Relaxed point defects in FeLi3Al2O6 (I-42d)

Each is one defect in a periodic cell, named by the atoms that it adds and removes. Nearby atoms may have rearranged, and its site needn't be the most stable one. Unless it was free, the lattice is the bulk crystal's, which may come from another functional.

One O vacancy (Al16Fe8Li24O47), relaxed in r2SCAN+U:
95
Lattice="0 -8.8361 0 8.8361 0 0 -11.0451 11.0451 12.8046" pbc="T T T"
Li 6.604 -6.623 0.003
Fe 4.402 -4.351 0.005
Fe 8.835 -4.428 -0.001
Li 6.61 -2.239 0.008
O 7.685 -5.385 1.139
O 1.165 -3.45 1.116
O 3.268 -0.98 1.128
O 7.69 -0.988 1.137
O 5.58 0.938 1.14
O 1.161 0.954 1.113
O 5.57 -3.43 1.19
Li 0.015 -6.627 2.136
Al 2.275 -4.383 2.125
Li 4.53 -6.72 2.23
Al 6.627 -4.417 2.181
Li 0.005 -2.221 2.161
Li 4.435 -2.207 2.166
Al 2.215 -0.01 2.162
Al 6.644 -0.02 2.181
O 1.35 -5.521 3.135
O 5.712 -5.541 3.209
O -1.265 -3.327 3.216
O 3.156 -3.3 3.21
O 1.289 -1.104 3.2
O 5.713 -1.106 3.219
O -1.265 1.097 3.198
O 3.16 1.102 3.174
Li 0.027 -4.42 4.225
Al -2.198 -2.22 4.237
Al 2.212 -2.206 4.233
Li 0.012 -0.005 4.248
Al -2.185 2.199 4.236
Al 2.237 2.213 4.204
Li 4.431 -4.42 4.25
Li 4.432 -0.017 4.258
O 1.172 1.253 5.243
O -3.258 -3.183 5.276
O 1.161 -3.184 5.266
O -1.143 -1.249 5.275
O 3.266 -1.241 5.274
O -3.252 1.239 5.271
O -1.129 3.174 5.263
O 3.278 3.171 5.263
Fe -4.421 -2.219 6.404
Fe 0.004 -2.225 6.404
Li -2.206 -0.011 6.405
Li 2.211 -0.001 6.4
Fe -4.414 2.2 6.403
Fe 0.018 2.201 6.396
Li -2.205 4.409 6.405
Li 2.212 4.41 6.399
O -3.458 -1.062 7.532
O 0.967 -1.063 7.528
O -5.386 1.048 7.529
O -0.962 1.051 7.52
O -3.458 3.358 7.537
O 0.969 3.358 7.533
O -5.394 5.464 7.529
O -0.968 5.462 7.535
Al -4.43 -0.013 8.577
Al -0.003 -0.008 8.568
Li -6.628 2.204 8.562
Li -2.214 2.196 8.553
Al -4.435 4.409 8.578
Al -0.004 4.406 8.579
Li -6.635 6.614 8.565
Li -2.22 6.618 8.558
O -7.733 0.927 9.584
O -3.324 0.917 9.599
O -5.537 3.483 9.609
O -1.117 3.48 9.6
O -7.741 5.33 9.61
O -3.334 5.341 9.604
O -5.535 7.896 9.601
O -1.117 7.902 9.586
Li -8.844 2.182 10.627
Li -4.43 2.197 10.644
Al -2.232 4.405 10.619
Li -8.84 6.626 10.646
Al -6.648 8.821 10.627
Al -2.219 8.822 10.623
Al -6.639 4.41 10.651
Li -4.464 6.608 10.686
O -7.658 7.801 11.642
O -7.615 3.331 11.672
O -3.187 3.351 11.673
O -5.696 5.433 11.718
O -1.258 5.454 11.665
O -3.178 7.767 11.673
O -5.666 9.874 11.666
O -1.255 9.886 11.659
Li -8.926 4.309 12.68
Li -8.837 8.835 12.777
Fe -6.623 11.025 12.8
Fe -2.223 11.026 12.796
